Relaxed structures: Fm-3m TiN(100) on Fm-3m Li3Sb(100)

5 cells of TiN(100) on 2 of Li3Sb(100), with [031] along [001]; the film is strained by −2.5% and −2.5% in the plane and +1.0% along its normal. The learned potential PET-MAD placed the film on the substrate, for up to three pairs of terminations. DFT then relaxed up to 6 Å on each side of the interface, with the rest of the substrate held and the rest of the film rigid, and the same atoms of each slab alone.

The interface (42 Li, 30 N, 14 Sb and 30 Ti atoms), relaxed in r2SCAN+rVV10:
116
Lattice="4.6144 4.6144 0 -4.6144 4.6144 0 0 0 48" pbc="T T F"
Li 0.005 2.277 6.587
Li 0.005 6.891 6.587
Sb -2.305 2.324 7.968
Sb 2.309 2.324 7.968
Li 0.004 4.6 8.275
Li 0.004 9.214 8.275
Li -2.304 4.622 9.623
Li 2.311 4.622 9.623
Li 0.002 2.304 9.662
Li 0.002 6.919 9.662
Li -2.305 2.307 11.243
Li -2.305 6.921 11.243
Sb -0.002 4.614 11.267
Sb 4.612 4.614 11.267
Li 0 2.307 12.852
Li -2.307 4.614 12.852
Li 2.307 4.614 12.852
Li 0 6.921 12.852
Li 0 0 14.484
Sb -2.307 2.307 14.484
Sb 2.307 2.307 14.484
Li 0 4.614 14.484
Li 0 2.307 16.115
Li -2.307 4.614 16.115
Li 2.307 4.614 16.115
Li 0 6.921 16.115
Sb 0 0 17.746
Li -2.307 2.307 17.746
Li 2.307 2.307 17.746
Sb 0 4.614 17.746
Li 0 2.307 19.378
Li -2.307 4.614 19.378
Li 2.307 4.614 19.378
Li 0 6.921 19.378
Li 0 0 21.009
Sb -2.307 2.307 21.009
Sb 2.307 2.307 21.009
Li 0 4.614 21.009
Li 0 2.307 22.641
Li -2.307 4.614 22.641
Li 2.307 4.614 22.641
Li 0 6.921 22.641
Li 2.237 2.298 24.198
Sb 0.017 4.607 24.164
Sb -4.579 4.625 24.309
Li 2.266 6.927 24.254
Li -0.088 6.87 25.829
Li -0.026 2.363 25.883
Li -2.044 4.649 25.916
Li 2.217 4.585 25.901
Li -4.1 4.557 27.434
Sb 2.18 6.939 27.366
Sb 2.232 2.308 27.649
Li -0.326 2.991 28.636
Li 0.02 6 28.578
Li 2.696 4.754 28.695
N -0.721 3.052 30.619
N 2.94 4.888 30.639
N 0.168 5.822 30.597
N -3.518 3.985 30.674
Ti 2.027 6.781 30.731
N 2.015 2.124 30.827
Ti -1.695 4.922 30.829
Ti -0.767 7.658 30.831
Ti 0.208 1.185 30.858
Ti 1.106 3.943 30.871
N 0.173 1.201 32.847
N -1.664 4.894 32.835
Ti 0.186 5.827 32.841
N 2.023 6.743 32.802
N -0.744 7.67 32.844
Ti 2.026 2.127 32.909
Ti -0.757 3.048 32.853
Ti -3.513 3.962 32.869
N 1.094 3.978 32.855
Ti 2.94 4.906 32.853
Ti 0.176 1.205 34.944
Ti 1.101 3.975 34.942
Ti -1.67 4.897 34.94
Ti 2.022 6.745 34.924
Ti -0.747 7.664 34.943
N 2.022 2.128 35.028
N -0.747 3.051 34.998
N -3.514 3.973 35.005
N 2.944 4.898 35
N 0.177 5.821 34.995
N 0.177 1.205 37.099
Ti 2.022 2.13 37.132
Ti -0.746 3.053 37.132
Ti -3.515 3.976 37.132
N 1.1 3.974 37.099
N -1.668 4.897 37.099
Ti 2.945 4.899 37.132
Ti 0.177 5.822 37.132
N 2.023 6.742 37.099
N -0.745 7.665 37.099
Ti 0.174 1.205 39.224
N 2.021 2.127 39.247
N -0.747 3.05 39.247
N -3.516 3.973 39.247
Ti 1.097 3.974 39.224
Ti -1.672 4.897 39.224
N 2.944 4.896 39.247
N 0.176 5.819 39.247
Ti 2.02 6.742 39.224
Ti -0.749 7.665 39.224
Ti 2.021 2.128 41.253
Ti -0.748 3.051 41.253
Ti -3.516 3.974 41.253
Ti 2.944 4.897 41.253
Ti 0.175 5.82 41.253
N 0.176 1.206 41.464
N 1.098 3.975 41.464
N -1.67 4.898 41.464
N 2.021 6.744 41.464
N -0.747 7.666 41.464

The strained slab of Fm-3m TiN(100) alone (30 N and 30 Ti atoms), relaxed in r2SCAN+rVV10:
60
Lattice="4.6144 4.6144 0 -4.6144 4.6144 0 0 0 24" pbc="T T F"
N 2.023 2.127 6.601
N -0.745 3.05 6.601
N -3.514 3.973 6.601
N 2.946 4.896 6.601
N 0.177 5.819 6.601
Ti 0.178 1.204 6.798
Ti 1.1 3.973 6.798
Ti -1.668 4.896 6.798
Ti 2.023 6.741 6.798
Ti -0.745 7.664 6.798
N 0.177 1.204 8.783
Ti 2.023 2.127 8.831
Ti -0.745 3.05 8.831
Ti -3.514 3.973 8.831
N 1.1 3.973 8.783
N -1.668 4.896 8.783
Ti 2.946 4.896 8.831
Ti 0.177 5.819 8.831
N 2.023 6.741 8.783
N -0.745 7.664 8.783
Ti 0.177 1.204 10.883
Ti 1.1 3.973 10.883
Ti -1.668 4.895 10.883
Ti 2.023 6.741 10.883
Ti -0.746 7.664 10.883
N 2.023 2.127 10.961
N -0.746 3.05 10.961
N -3.514 3.973 10.961
N 2.946 4.896 10.961
N 0.177 5.818 10.961
N 0.178 1.203 13.053
Ti 2.023 2.128 13.086
Ti -0.745 3.05 13.086
Ti -3.514 3.973 13.086
N 1.101 3.971 13.053
N -1.667 4.894 13.053
Ti 2.946 4.896 13.086
Ti 0.177 5.819 13.086
N 2.024 6.74 13.053
N -0.745 7.663 13.053
Ti 0.175 1.203 15.177
N 2.022 2.125 15.2
N -0.746 3.048 15.2
N -3.515 3.971 15.2
Ti 1.097 3.971 15.177
Ti -1.671 4.894 15.177
N 2.945 4.894 15.2
N 0.176 5.816 15.2
Ti 2.02 6.74 15.177
Ti -0.748 7.663 15.177
Ti 2.022 2.126 17.206
Ti -0.747 3.049 17.206
Ti -3.515 3.971 17.206
Ti 2.945 4.894 17.206
Ti 0.176 5.817 17.206
N 0.176 1.204 17.417
N 1.099 3.972 17.417
N -1.669 4.895 17.417
N 2.022 6.741 17.417
N -0.747 7.664 17.417
